Relaxed point defects in AlLaCaO4 (Cmcm)

Each is one defect in a periodic cell, named by the atoms that it adds and removes. Nearby atoms may have rearranged, and its site needn't be the most stable one. Unless it was free, the lattice is the bulk crystal's, which may come from another functional.

O in place of one La atom (Al12Ca12La11O49, charge -4, atomic moments summing to 0.9 μB), loosely relaxed in r2SCAN:
84
Lattice="0 0 -10.5223 7.8708 6.1223 -5.2612 7.8708 -6.1223 -5.2612" pbc="T T T"
La 13.141 -1.373 -17.28
Al 10.43 -2.904 -17.057
O 13.107 1.078 -17.097
Ca 10.488 1.344 -17.073
O 10.374 -0.961 -16.994
O 9.299 3.095 -15.864
O 11.797 -2.966 -15.769
O 9.192 -3.046 -15.718
O 7.854 -5.026 -14.49
O 10.711 1 -14.477
La 13.16 1.314 -14.476
Al 10.446 2.842 -14.474
Ca 7.924 4.708 -14.452
Al 7.888 -3.072 -14.419
Ca 10.463 -1.258 -14.443
O 13.19 -1.046 -14.438
O 7.989 -1.199 -14.342
O 11.801 -3.024 -13.156
O 6.49 2.941 -13.17
O 9.202 3.065 -13.167
O 3.931 -2.977 -13.132
O 6.546 -3.049 -13.136
O 11.758 3.015 -13.144
O 9.184 -3.131 -13.046
O 7.825 5.092 -11.975
La 7.9 -1.262 -11.895
Ca 10.482 1.326 -11.858
Al 7.865 2.94 -11.936
Ca 7.867 -4.794 -11.81
Al 10.552 -3.079 -11.781
Al 5.264 -3.004 -11.804
La 2.609 -1.3 -11.806
O 2.597 1.084 -11.756
O 13.147 1.091 -11.806
La 13.171 -1.333 -11.717
O 5.31 -1.052 -11.748
O 10.589 -1.076 -11.748
O 7.949 1.048 -11.668
Ca 5.205 1.339 -11.732
O 6.558 3.088 -10.557
O 9.181 3.11 -10.564
O 6.639 -3.066 -10.549
O 3.985 -3.032 -10.478
O 9.292 -2.984 -10.422
O 7.883 -5.062 -9.236
Al 7.874 -2.963 -9.164
Ca 5.225 -1.331 -9.217
Ca 10.581 -1.283 -9.186
O 2.612 -0.954 -9.204
O 7.835 -1.025 -9.209
O 13.01 -0.8 -9.211
O 5.21 1.077 -9.245
O 10.496 1.12 -9.208
La 2.599 1.37 -9.223
La 7.909 1.355 -9.232
La 13.105 1.43 -9.212
Al 5.257 3.148 -9.222
Al 10.485 3.124 -9.222
Ca 7.875 4.816 -9.19
O 6.512 -3.051 -7.923
O 11.654 -2.903 -7.85
O 6.552 3.07 -7.888
O 9.179 3.154 -7.936
O 9.072 -3.016 -7.781
Ca 5.17 1.258 -6.856
O 5.16 -1.062 -6.767
O 8.002 1.139 -6.81
Al 5.232 -2.985 -6.613
La 2.577 -1.334 -6.627
O 2.613 1.05 -6.583
Al 7.921 3.03 -6.56
O 7.938 5.173 -6.647
Ca 7.855 -4.727 -6.547
La 7.814 -1.095 -6.308
O 3.939 -2.985 -5.264
O 6.547 -2.961 -5.265
O 4.141 2.808 -5.262
O 6.683 3.308 -5.272
O 6.31 0.776 -4.94
Al 5.681 2.325 -4.145
O 2.563 -1.028 -3.979
Ca 5.323 -1.241 -3.888
La 2.575 1.388 -3.844
O 4.807 0.882 -3.387

O in place of one Al atom (Al11Ca12La12O49, charge +1), loosely relaxed in r2SCAN:
84
Lattice="0 0 -10.5223 7.8708 6.1223 -5.2612 7.8708 -6.1223 -5.2612" pbc="T T T"
Al 10.542 -3.028 -17.141
La 13.136 -1.318 -17.099
O 10.501 -1.063 -17.095
O 13.131 1.081 -17.11
Ca 10.475 1.304 -17.104
O 9.206 -3.062 -15.777
O 9.177 3.064 -15.782
O 11.787 3.061 -15.773
Ca 10.477 -1.325 -14.479
O 13.121 -1.054 -14.472
O 7.874 -0.913 -14.467
O 10.486 1.051 -14.465
La 7.873 1.349 -14.471
La 13.121 1.319 -14.467
Al 10.49 3.024 -14.469
Ca 7.871 4.721 -14.475
O 7.869 -5.19 -14.44
O 7.873 -3.12 -14.42
O 3.951 -3.057 -13.154
O 6.564 -3.05 -13.181
O 9.149 -3.078 -13.155
O 11.781 -3.051 -13.163
O 6.565 3.069 -13.154
O 9.172 3.069 -13.158
O 11.784 3.071 -13.162
La 7.868 -1.339 -11.859
O 2.623 1.07 -11.853
O 13.113 1.068 -11.854
Ca 7.869 -4.798 -11.838
Al 5.196 -3.029 -11.791
Al 10.547 -3.026 -11.791
La 2.604 -1.32 -11.837
La 13.138 -1.319 -11.84
O 5.254 -1.075 -11.839
O 10.484 -1.075 -11.846
O 7.87 1.055 -11.837
Ca 5.264 1.306 -11.838
Ca 10.479 1.306 -11.838
Al 7.871 3.083 -11.826
O 7.872 5.075 -11.825
O 6.558 -3.065 -10.542
O 9.194 -3.06 -10.531
O 3.941 3.058 -10.537
O 6.559 3.058 -10.522
O 9.189 3.055 -10.527
O 7.871 -5.062 -9.21
Al 7.871 -3.081 -9.211
Ca 5.247 -1.297 -9.205
Ca 10.496 -1.297 -9.203
O 7.871 -1.064 -9.218
O 2.606 -1.042 -9.212
O 13.136 -1.042 -9.214
O 5.241 1.053 -9.201
O 10.501 1.052 -9.204
La 7.871 1.318 -9.205
La 13.144 1.349 -9.224
La 2.599 1.351 -9.22
Al 5.244 3.023 -9.21
Al 10.498 3.022 -9.209
Ca 7.873 4.809 -9.211
O 6.546 -3.052 -7.898
O 9.188 -3.056 -7.887
O 6.549 3.061 -7.884
O 9.187 3.062 -7.89
Ca 7.873 -4.78 -6.568
Al 5.202 -3.025 -6.619
La 2.606 -1.318 -6.571
O 5.245 -1.063 -6.569
O 7.871 1.05 -6.58
O 2.618 1.081 -6.587
Ca 5.265 1.304 -6.583
Al 7.871 3.083 -6.585
O 7.869 5.079 -6.579
La 7.872 -1.363 -6.527
O 3.942 -3.06 -5.266
O 6.559 -3.082 -5.279
O 3.964 3.062 -5.259
O 6.572 3.064 -5.255
Ca 5.268 -1.325 -3.962
O 2.623 -1.054 -3.948
O 5.257 1.05 -3.944
La 2.621 1.318 -3.949
Al 5.254 3.024 -3.948
O 3.952 3.069 -2.648

O in place of one Al atom (Al11Ca12La12O49, charge -1), loosely relaxed in r2SCAN:
84
Lattice="0 0 -10.5223 7.8708 6.1223 -5.2612 7.8708 -6.1223 -5.2612" pbc="T T T"
O 11.765 3.036 -18.364
Al 10.494 -3.062 -17.161
La 13.107 -1.348 -17.08
O 10.468 -1.074 -17.133
Ca 10.517 1.314 -17.108
O 13.075 1.006 -17.03
O 9.137 -2.835 -15.773
O 9.203 3.092 -15.812
O 11.693 -3.059 -15.742
O 7.873 -3.58 -15.494
O 13.107 -1.058 -14.467
O 10.522 1.067 -14.505
La 13.122 1.326 -14.518
La 7.872 1.388 -14.467
Al 10.508 3.034 -14.464
Ca 10.425 -1.293 -14.394
O 7.876 -0.793 -14.43
Ca 7.871 4.663 -14.439
O 7.882 -5.466 -14.136
O 6.466 -3.068 -13.077
O 9.279 -3.066 -13.076
O 3.941 3.006 -13.134
O 11.801 3.001 -13.134
O 6.545 3.064 -13.14
O 9.197 3.065 -13.14
La 7.868 -1.426 -12.061
Ca 7.872 -4.783 -11.892
Al 5.217 -2.98 -11.808
Al 10.527 -2.977 -11.806
La 2.604 -1.314 -11.84
La 13.14 -1.315 -11.843
O 5.165 -1.009 -11.843
O 10.575 -1.007 -11.842
O 2.478 1.093 -11.791
O 7.871 1.055 -11.812
O 13.268 1.093 -11.784
Ca 5.247 1.308 -11.799
Ca 10.492 1.31 -11.799
Al 7.87 3.066 -11.822
O 7.867 5.004 -11.718
O 3.94 -3.035 -10.503
O 6.543 -3.014 -10.501
O 9.199 -3.012 -10.5
O 11.802 -3.031 -10.5
O 6.513 3.023 -10.529
O 9.225 3.024 -10.527
Ca 7.871 4.762 -9.263
O 7.872 -5.091 -9.246
Al 7.871 -3.005 -9.231
Ca 5.219 -1.277 -9.213
Ca 10.522 -1.277 -9.213
O 2.667 -1.068 -9.17
O 13.08 -1.063 -9.173
O 7.87 -1.039 -9.162
O 5.237 1.044 -9.222
O 10.505 1.044 -9.223
La 7.871 1.314 -9.247
Al 5.204 2.985 -9.194
Al 10.536 2.984 -9.194
La 2.416 1.353 -9.114
La 13.333 1.36 -9.112
O 6.576 -3.072 -7.896
O 9.165 -3.073 -7.894
O 6.561 3.045 -7.92
O 9.183 3.044 -7.918
O 3.978 3.035 -7.838
Ca 7.871 -4.943 -6.898
O 7.871 5.04 -6.666
Al 5.248 -3.062 -6.639
La 2.632 -1.347 -6.557
La 7.872 -1.223 -6.619
O 5.265 -1.071 -6.617
O 7.869 1.091 -6.599
Ca 5.224 1.315 -6.585
Al 7.871 3.082 -6.618
O 2.665 1.007 -6.508
O 6.591 -2.816 -5.257
O 6.539 3.092 -5.291
O 4.042 -3.06 -5.223
O 5.219 1.067 -3.98
La 2.62 1.326 -3.997
Ca 5.317 -1.293 -3.866
O 2.635 -1.058 -3.943
Al 5.235 3.034 -3.942

O in place of one Al atom (Al11Ca12La12O49, charge -3), loosely relaxed in r2SCAN:
84
Lattice="0 0 -10.5223 7.8708 6.1223 -5.2612 7.8708 -6.1223 -5.2612" pbc="T T T"
O 10.606 -0.981 -17.182
Al 10.538 -2.937 -17.142
La 13.14 -1.279 -17.112
O 13.227 1.094 -17.051
Ca 10.476 1.325 -17.102
O 9.333 -2.969 -15.844
O 9.19 3.113 -15.816
O 11.805 3.052 -15.746
O 7.71 -5.649 -15.192
O 7.946 -0.777 -14.46
O 10.505 1.073 -14.503
La 13.115 1.344 -14.456
La 7.865 1.403 -14.481
Al 10.495 3.047 -14.465
Ca 10.385 -1.327 -14.444
O 13.138 -1.046 -14.441
Ca 7.897 4.662 -14.393
O 8.343 -4.343 -13.673
O 11.751 -3.072 -13.196
O 6.354 -2.776 -13.112
O 9.184 3.048 -13.139
O 6.534 3.072 -13.112
O 11.767 3.066 -13.136
O 9.135 -3.083 -13.028
La 7.798 -1.351 -11.982
La 2.581 -1.316 -11.878
O 10.45 -1.074 -11.939
O 2.621 1.059 -11.907
O 13.072 1.064 -11.932
Al 5.186 -2.986 -11.805
Al 10.527 -3.046 -11.797
La 13.181 -1.276 -11.843
O 7.832 1.079 -11.813
Ca 5.223 1.338 -11.808
Ca 10.514 1.299 -11.804
Al 7.874 3.07 -11.808
O 7.884 5.085 -11.833
O 5.075 -0.966 -11.712
Ca 7.88 -4.808 -11.528
O 4.015 3.08 -10.596
O 6.565 -3.008 -10.523
O 9.215 -3.007 -10.466
O 11.848 -2.99 -10.546
O 6.596 3.097 -10.483
O 9.208 3.079 -10.54
O 10.397 1.017 -9.299
O 5.244 1.061 -9.252
La 2.477 1.383 -9.346
O 7.881 -5.064 -9.186
Al 7.866 -2.929 -9.194
Ca 5.205 -1.26 -9.226
Ca 10.533 -1.252 -9.202
O 2.628 -1.064 -9.178
O 7.84 -1.028 -9.208
La 7.846 1.28 -9.21
La 13.629 1.482 -9.198
Al 10.515 2.909 -9.215
Al 5.227 3.018 -9.213
Ca 7.888 4.772 -9.205
O 13.088 -1.043 -9.138
O 11.8 -3.058 -7.929
O 6.514 -3.013 -7.944
O 9.178 -2.991 -7.894
O 6.487 2.974 -7.864
O 9.15 2.979 -7.94
O 11.703 3.002 -7.823
O 7.861 4.997 -6.878
Ca 7.889 -4.766 -6.685
Al 5.209 -3.018 -6.609
La 2.625 -1.3 -6.559
O 5.16 -1.006 -6.596
Ca 5.212 1.327 -6.59
Al 7.855 3.076 -6.626
O 2.659 1.083 -6.456
O 7.856 1.067 -6.532
La 7.879 -1.407 -6.366
O 6.512 -3.004 -5.392
O 6.58 3.152 -5.252
O 3.942 -3.066 -5.239
Ca 5.254 -1.321 -4.005
O 5.248 1.092 -3.991
O 2.622 -1.019 -3.932
La 2.638 1.358 -3.92
Al 5.247 3.093 -3.948

O in place of one Al atom (Al11Ca12La12O49, charge -5), loosely relaxed in r2SCAN:
84
Lattice="0 0 -10.5223 7.8708 6.1223 -5.2612 7.8708 -6.1223 -5.2612" pbc="T T T"
O 11.827 -3.04 -18.38
Ca 10.507 1.331 -17.167
Al 10.503 -2.968 -17.116
La 13.126 -1.294 -17.051
O 10.529 -0.981 -17.14
O 13.128 1.064 -17.067
O 9.211 -2.983 -15.888
O 11.773 2.968 -15.879
O 11.786 -3.013 -15.761
O 9.155 3.113 -15.814
O 7.6 -5.354 -15.151
O 13.155 -0.998 -14.456
O 7.854 -0.785 -14.461
O 10.457 1.099 -14.454
La 7.872 1.439 -14.462
La 13.112 1.373 -14.479
Al 10.499 3.113 -14.528
Ca 7.86 4.838 -14.47
Ca 10.398 -1.372 -14.442
O 6.559 3.094 -13.15
O 9.172 3.188 -13.154
O 6.533 -3.077 -13.086
O 9.293 -3.056 -13.067
La 7.894 -1.415 -12.058
O 13.073 1.085 -11.976
Al 5.227 -3.037 -11.865
La 2.612 -1.3 -11.892
La 13.147 -1.273 -11.877
O 5.192 -1.011 -11.882
O 10.528 -0.97 -11.875
O 2.627 1.075 -11.915
O 7.917 1.063 -11.892
Ca 10.48 1.367 -11.881
Ca 7.826 -4.766 -11.765
Al 10.56 -3.018 -11.796
Ca 5.19 1.328 -11.846
Al 7.826 3.099 -11.79
O 7.587 4.977 -11.471
O 11.725 3.045 -10.606
O 6.515 -2.98 -10.504
O 9.176 -3.007 -10.522
O 6.476 2.864 -10.537
O 9.131 3.047 -10.507
O 11.801 -2.841 -10.448
O 2.816 -1.099 -9.482
La 2.223 1.383 -9.255
La 13.405 1.449 -9.304
Al 10.498 2.999 -9.257
O 7.85 -5.007 -9.223
Al 7.863 -2.963 -9.224
Ca 5.196 -1.248 -9.243
Ca 10.494 -1.243 -9.207
O 7.875 -1.027 -9.239
O 5.227 1.023 -9.167
O 10.441 1.052 -9.237
La 7.866 1.286 -9.226
Al 5.201 2.912 -9.203
Ca 7.849 4.806 -9.192
O 13.144 -1.014 -9.125
O 3.925 -3.006 -7.976
O 6.547 -2.988 -7.922
O 9.2 -2.979 -7.937
O 6.573 3.027 -7.942
O 9.21 2.999 -7.904
O 1.137 0.097 -7.844
O 4.006 3.108 -7.84
O 7.883 5.027 -6.802
Ca 7.839 -4.722 -6.684
O 5.139 -0.974 -6.677
Al 5.165 -2.911 -6.643
La 2.533 -1.16 -6.625
O 7.855 1.075 -6.562
Ca 5.238 1.326 -6.594
Al 7.866 3.091 -6.63
La 7.853 -1.387 -6.394
O 2.927 1.185 -6.277
O 6.405 -2.893 -5.362
O 6.535 3.126 -5.3
O 2.566 -1.022 -3.972
O 5.232 1.113 -3.958
Ca 5.332 -1.337 -3.942
La 2.64 1.377 -3.935
Al 5.246 3.141 -3.932
O 3.934 -3.028 -2.695

O in place of one Al atom (Al11Ca12La12O49, charge -2, atomic moments summing to 0.9 μB), loosely relaxed in r2SCAN:
84
Lattice="0 0 -10.5223 7.8708 6.1223 -5.2612 7.8708 -6.1223 -5.2612" pbc="T T T"
Al 10.542 -2.931 -17.155
O 10.583 -0.98 -17.155
La 13.137 -1.283 -17.109
Ca 10.475 1.327 -17.096
O 13.185 1.086 -17.032
O 9.325 -3.005 -15.865
O 9.181 3.113 -15.804
O 11.788 3.064 -15.756
O 7.859 -5.552 -15.199
Ca 10.396 -1.323 -14.481
O 7.921 -0.795 -14.458
O 10.5 1.082 -14.48
La 7.866 1.398 -14.474
Al 10.49 3.067 -14.463
O 13.127 -1.042 -14.445
La 13.078 1.35 -14.429
Ca 7.888 4.659 -14.414
O 8.454 -4.466 -13.498
O 11.752 -3.071 -13.207
O 9.108 -3.198 -13.141
O 6.388 -2.873 -13.105
O 6.54 3.079 -13.118
O 9.176 3.079 -13.141
O 11.769 3.085 -13.136
La 7.802 -1.368 -11.999
O 10.37 -1.125 -12.009
La 2.595 -1.314 -11.872
La 13.152 -1.284 -11.855
O 2.662 1.061 -11.937
O 13.05 1.057 -11.914
Al 10.52 -3.077 -11.815
Al 5.186 -2.998 -11.801
O 5.109 -0.985 -11.764
O 7.84 1.077 -11.827
Ca 5.243 1.338 -11.841
Ca 10.485 1.302 -11.822
Al 7.872 3.086 -11.805
O 7.866 5.091 -11.819
Ca 7.772 -4.844 -11.453
O 4.02 3.082 -10.604
O 6.535 -3.014 -10.497
O 9.173 -3.049 -10.524
O 11.826 -2.938 -10.54
O 6.597 3.096 -10.482
O 9.203 3.079 -10.538
La 2.578 1.361 -9.387
O 10.412 1.027 -9.29
O 5.239 1.064 -9.252
O 7.871 -5.076 -9.155
Al 7.859 -2.92 -9.201
Ca 5.221 -1.269 -9.224
Ca 10.498 -1.257 -9.202
O 2.636 -1.055 -9.186
O 7.853 -1.027 -9.238
O 13.17 -1.007 -9.163
La 7.852 1.285 -9.217
La 13.494 1.491 -9.21
Al 10.502 2.938 -9.218
Al 5.238 3.032 -9.218
Ca 7.882 4.774 -9.175
O 6.526 -3.005 -7.927
O 9.193 -2.978 -7.926
O 11.806 -3.009 -7.941
O 6.499 3.008 -7.866
O 9.146 3.022 -7.926
O 11.719 2.997 -7.843
O 7.836 5.041 -6.755
Ca 7.9 -4.703 -6.731
Al 5.208 -2.997 -6.6
La 2.622 -1.281 -6.55
O 5.175 -1.01 -6.583
Ca 5.229 1.317 -6.574
Al 7.853 3.067 -6.603
O 7.862 1.074 -6.542
La 7.872 -1.402 -6.352
O 2.736 1.092 -6.448
O 6.504 -3.03 -5.366
O 6.566 3.13 -5.255
O 3.938 -3.059 -5.237
Ca 5.278 -1.32 -3.976
O 5.231 1.104 -3.98
Al 5.249 3.103 -3.954
O 2.616 -1.023 -3.924
La 2.654 1.358 -3.934

O in place of one Al atom (Al11Ca12La12O49, charge -4, atomic moments summing to 0.9 μB), loosely relaxed in r2SCAN:
84
Lattice="0 0 -10.5223 7.8708 6.1223 -5.2612 7.8708 -6.1223 -5.2612" pbc="T T T"
Ca 10.511 1.334 -17.155
Al 10.517 -2.998 -17.122
La 13.095 -1.293 -17.076
O 10.569 -0.988 -17.138
O 13.135 1.067 -17.045
O 9.24 -2.969 -15.877
O 11.767 3.017 -15.854
O 11.8 -3.057 -15.779
O 9.16 3.119 -15.823
O 7.708 -5.338 -15.153
Ca 7.831 4.781 -14.581
O 13.129 -1.006 -14.467
O 10.468 1.101 -14.469
La 7.878 1.433 -14.485
La 13.1 1.373 -14.48
Al 10.488 3.113 -14.513
Ca 10.404 -1.369 -14.448
O 7.865 -0.776 -14.445
O 6.567 3.117 -13.159
O 9.174 3.164 -13.157
O 6.519 -3.066 -13.068
O 3.962 3.08 -13.139
O 9.26 -3.094 -13.046
La 7.891 -1.39 -12.048
O 13.082 1.084 -11.957
La 2.611 -1.296 -11.886
La 13.127 -1.282 -11.893
O 5.179 -1.005 -11.89
O 10.515 -0.988 -11.904
O 2.609 1.082 -11.915
O 7.87 1.082 -11.881
Ca 10.506 1.354 -11.872
Al 5.213 -3.005 -11.849
Al 10.552 -3.026 -11.802
Ca 5.204 1.329 -11.819
Al 7.855 3.055 -11.82
Ca 7.798 -4.665 -11.674
O 7.712 5.009 -11.501
O 11.746 3.06 -10.593
O 6.51 -2.951 -10.492
O 9.183 -3 -10.508
O 11.804 -2.873 -10.469
O 6.517 3.007 -10.544
O 9.162 3.028 -10.528
O 2.754 -1.062 -9.398
La 13.438 1.46 -9.299
Al 10.507 2.977 -9.251
O 7.844 -5.006 -9.224
Al 7.863 -2.935 -9.21
Ca 5.19 -1.237 -9.239
Ca 10.501 -1.244 -9.206
O 7.899 -1.018 -9.217
O 13.162 -1.012 -9.157
O 5.31 1.037 -9.247
O 10.47 1.045 -9.24
La 7.873 1.288 -9.226
La 2.116 1.38 -9.237
Al 5.207 2.933 -9.216
Ca 7.86 4.799 -9.166
O 3.918 -3.006 -7.958
O 6.544 -2.98 -7.919
O 9.203 -2.986 -7.926
O 6.563 3.029 -7.941
O 9.206 3.009 -7.916
O 3.987 3.076 -7.863
O 0.861 -0.05 -7.715
O 7.872 5.029 -6.787
Ca 7.833 -4.725 -6.722
O 5.136 -0.972 -6.679
Al 5.18 -2.917 -6.641
La 2.569 -1.205 -6.596
O 7.868 1.078 -6.568
Ca 5.23 1.33 -6.593
Al 7.867 3.081 -6.641
La 7.867 -1.383 -6.394
O 2.873 1.15 -6.343
O 6.419 -2.895 -5.361
O 6.533 3.115 -5.316
O 2.566 -1.022 -3.972
O 5.237 1.113 -3.982
La 2.642 1.374 -3.952
Ca 5.337 -1.331 -3.935
Al 5.251 3.118 -3.947
O 3.931 -3.042 -2.681

Ca in place of one O atom (Al12Ca13La12O47, charge +2), loosely relaxed in r2SCAN:
84
Lattice="0 0 -10.5223 7.8708 6.1223 -5.2612 7.8708 -6.1223 -5.2612" pbc="T T T"
Ca 10.443 1.364 -17.164
La 13.16 -1.315 -17.103
O 10.497 -1.041 -17.083
O 13.115 1.095 -17.125
Al 10.566 -2.984 -17.039
O 9.156 3.118 -15.772
O 11.831 -2.978 -15.685
La 12.847 1.437 -14.706
O 7.952 -1.042 -14.467
O 13.092 -0.942 -14.472
O 10.477 1.093 -14.537
La 7.906 1.348 -14.494
Al 10.459 3.128 -14.479
O 7.939 -5 -14.373
Al 7.914 -2.992 -14.377
Ca 10.507 -1.28 -14.445
Ca 7.897 4.85 -14.417
O 3.995 -2.978 -13.175
O 6.602 -2.974 -13.103
O 9.246 -2.998 -13.124
Ca 14.661 0.127 -13.098
O 3.996 3.043 -13.071
O 6.599 3.034 -13.149
O 9.221 3.058 -13.15
Al 5.27 -2.903 -11.851
Al 7.911 3.043 -11.866
O 7.926 5.058 -11.871
Ca 7.906 -4.804 -11.833
Al 10.473 -3.063 -11.77
La 2.65 -1.266 -11.823
La 7.908 -1.29 -11.766
O 5.271 -0.986 -11.772
O 7.897 1.074 -11.806
Ca 5.29 1.348 -11.758
Ca 10.521 1.333 -11.794
O 10.486 -1.036 -11.732
O 13.03 1.001 -11.723
O 2.676 1.121 -11.713
La 12.885 -1.391 -11.578
O 3.873 -2.991 -10.591
O 9.258 3.023 -10.551
O 6.519 -3.031 -10.464
O 9.163 -3.038 -10.477
O 6.604 3.109 -10.508
O 11.754 -3.062 -10.399
Ca 8.134 4.688 -9.532
O 8.036 -5.164 -9.394
Al 7.868 -3.166 -9.175
Ca 5.29 -1.245 -9.18
O 2.66 -1.031 -9.177
La 13.156 1.365 -9.152
Al 10.56 3.043 -9.205
Ca 10.46 -1.305 -9.092
O 7.829 -1.077 -9.101
O 13.126 -1.041 -9.127
O 5.353 1.148 -9.099
O 10.524 1.082 -9.132
La 2.715 1.385 -9.124
La 7.877 1.354 -9.15
Al 5.305 3.171 -9.137
O 3.98 -3.056 -7.937
O 9.213 3.145 -7.891
O 6.638 3.403 -7.889
O 6.627 -3.451 -7.848
O 9.2 -3.096 -7.814
O 3.997 3.093 -7.781
O 5.351 -1.109 -6.668
Al 5.303 -3.123 -6.591
La 2.713 -1.323 -6.605
La 7.892 -1.309 -6.566
O 7.845 1.122 -6.617
Ca 5.306 1.301 -6.557
Al 7.876 3.217 -6.559
O 2.653 1.085 -6.533
O 8.011 5.229 -6.378
Ca 8.206 -4.588 -6.142
O 3.997 -3.046 -5.273
O 6.527 3.09 -5.266
O 6.643 -3.052 -5.237
Ca 5.282 -1.297 -3.968
O 2.665 -1.052 -3.998
O 5.273 1.042 -3.969
La 2.656 1.325 -3.902
Al 5.274 2.968 -3.882

Ca in place of one O atom (Al12Ca13La12O47, charge +4), loosely relaxed in r2SCAN:
84
Lattice="0 0 -10.5223 7.8708 6.1223 -5.2612 7.8708 -6.1223 -5.2612" pbc="T T T"
Al 10.533 -3.03 -17.116
La 13.171 -1.312 -17.106
O 12.955 1.086 -17.033
Ca 10.415 1.282 -16.972
O 10.36 -1.122 -16.935
O 9.031 -3.433 -15.797
O 9.181 3.012 -15.755
Ca 10.58 -1.276 -14.482
O 7.885 -1.08 -14.489
O 13.125 -1.05 -14.483
O 10.538 1.054 -14.48
La 7.884 1.269 -14.469
La 13.1 1.339 -14.472
Al 7.853 -2.87 -14.448
Al 10.523 2.995 -14.438
Ca 7.963 4.441 -14.322
O 6.576 -3.257 -13.157
O 9.145 -3.216 -13.211
O 11.807 -3.043 -13.168
O 6.583 2.98 -13.15
O 3.847 -2.945 -13.086
O 9.21 2.965 -13.113
O 2.731 1.098 -11.987
Al 10.483 -3.032 -11.872
La 13.06 -1.375 -11.873
O 5.334 -1.062 -11.908
O 10.455 -1.065 -11.92
Ca 5.262 1.3 -11.851
O 7.874 5.097 -11.937
Al 5.236 -2.983 -11.797
La 2.611 -1.291 -11.763
La 7.858 -1.299 -11.81
O 7.885 1.041 -11.792
O 13.139 1.029 -11.759
Ca 10.476 1.315 -11.844
Al 7.874 3.002 -11.809
Ca 7.881 -4.772 -11.674
O 9.182 -3.03 -10.567
O 6.549 -3.054 -10.515
O 3.947 -2.95 -10.465
O 11.828 -2.95 -10.51
O 3.93 3.053 -10.523
O 6.553 3.075 -10.527
O 9.146 3.097 -10.496
O 11.742 3.064 -10.478
Ca 14.887 0.636 -10.316
O 7.914 -5.074 -9.321
Al 7.873 -3.007 -9.265
Ca 7.836 4.797 -9.287
Ca 10.41 -1.363 -9.243
O 7.845 -1.062 -9.215
O 13.529 -0.818 -9.218
O 5.248 1.056 -9.171
La 2.789 1.343 -9.193
La 7.866 1.339 -9.18
Al 5.269 3.064 -9.215
Al 10.391 3.227 -9.177
Ca 5.285 -1.34 -9.148
O 2.498 -1.029 -9.15
O 10.387 1.03 -9.087
La 12.638 1.405 -8.972
O 9.252 -2.999 -7.978
O 3.963 -3.066 -7.856
O 6.62 -3.115 -7.862
O 11.86 -2.885 -7.929
O 6.562 3.123 -7.87
O 9.127 3.194 -7.859
Ca 8.209 -4.76 -7.166
La 2.63 -1.321 -6.589
La 7.863 -1.346 -6.602
O 7.871 1.048 -6.593
O 2.71 1.085 -6.559
Ca 5.279 1.283 -6.578
Al 7.865 3.036 -6.553
Al 5.261 -3.088 -6.517
O 5.318 -1.111 -6.506
O 7.906 5.263 -6.36
O 6.576 3.033 -5.253
O 6.529 -3.227 -5.151
Ca 5.177 -1.288 -3.953
O 2.6 -1.005 -3.975
O 5.222 1.062 -3.968
La 2.736 1.34 -4.036
Al 5.288 2.977 -3.951

Ca in place of one O atom (Al12Ca13La12O47, charge +3, atomic moments summing to 0.3 μB), relaxed in r2SCAN:
84
Lattice="0 0 -10.5223 7.8708 6.1223 -5.2612 7.8708 -6.1223 -5.2612" pbc="T T T"
O 11.709 3.122 -18.296
Al 10.55 -2.976 -17.119
La 13.162 -1.322 -17.069
O 10.499 -1.037 -17.04
O 13.093 1.093 -17.027
Ca 10.429 1.341 -16.983
O 9.179 -3.105 -15.803
O 9.181 3.092 -15.742
Ca 10.506 -1.297 -14.56
Al 7.84 -2.95 -14.487
O 7.807 -1.094 -14.541
O 13.093 -1.064 -14.496
O 10.514 1.062 -14.494
La 7.854 1.32 -14.484
La 13.119 1.344 -14.47
Al 10.54 3.01 -14.426
Ca 8.083 4.548 -14.173
O 9.084 -3.237 -13.191
O 11.726 -3.083 -13.231
O 6.497 -3.045 -13.188
O 6.599 3.049 -13.137
O 9.233 2.979 -13.091
La 12.872 -1.433 -12.032
O 10.419 -1.092 -11.965
Al 10.429 -3.104 -11.884
O 5.253 -1.01 -11.853
O 13 0.973 -11.88
O 2.66 1.103 -11.919
Ca 5.265 1.334 -11.869
Al 5.243 -2.928 -11.778
La 2.618 -1.287 -11.785
La 7.871 -1.301 -11.833
O 7.881 1.048 -11.81
Ca 10.495 1.307 -11.839
Al 7.894 3.016 -11.777
O 7.913 5.055 -11.83
Ca 7.851 -4.804 -11.716
O 9.183 -3.038 -10.558
O 11.809 -3.01 -10.564
O 3.976 3.033 -10.56
O 3.964 -2.99 -10.454
O 6.568 -3.011 -10.521
Ca 14.624 0.166 -10.501
O 6.584 3.042 -10.494
O 9.205 3.065 -10.495
O 7.917 -5.032 -9.256
Al 7.887 -3.014 -9.253
Ca 5.266 -1.324 -9.156
Ca 10.49 -1.32 -9.212
O 7.867 -1.043 -9.205
O 13.158 -0.963 -9.174
O 5.233 1.035 -9.157
La 2.694 1.318 -9.238
La 7.882 1.341 -9.167
Al 5.258 2.977 -9.235
Al 10.433 3.14 -9.16
Ca 7.868 4.827 -9.216
O 2.603 -1.063 -9.113
O 10.447 1.07 -9.119
La 12.785 1.427 -8.909
O 9.258 -2.97 -7.964
O 6.614 -3.09 -7.862
O 11.85 -2.985 -7.925
O 6.509 3.075 -7.857
O 9.128 3.124 -7.868
O 3.974 -3.056 -7.83
Ca 8.194 -4.645 -6.977
O 7.949 5.203 -6.652
La 7.879 -1.301 -6.604
O 2.686 1.054 -6.557
Al 7.849 3.158 -6.557
Al 5.29 -3.141 -6.51
La 2.681 -1.339 -6.53
O 7.842 1.084 -6.526
Ca 5.282 1.283 -6.547
O 5.387 -1.147 -6.418
O 6.655 -3.553 -5.232
O 3.976 -3.056 -5.163
O 6.593 3.256 -5.239
O 5.287 1.115 -4.01
La 2.716 1.361 -4.003
Al 5.282 3.122 -3.966
Ca 5.202 -1.244 -3.916
O 2.645 -1.031 -3.934
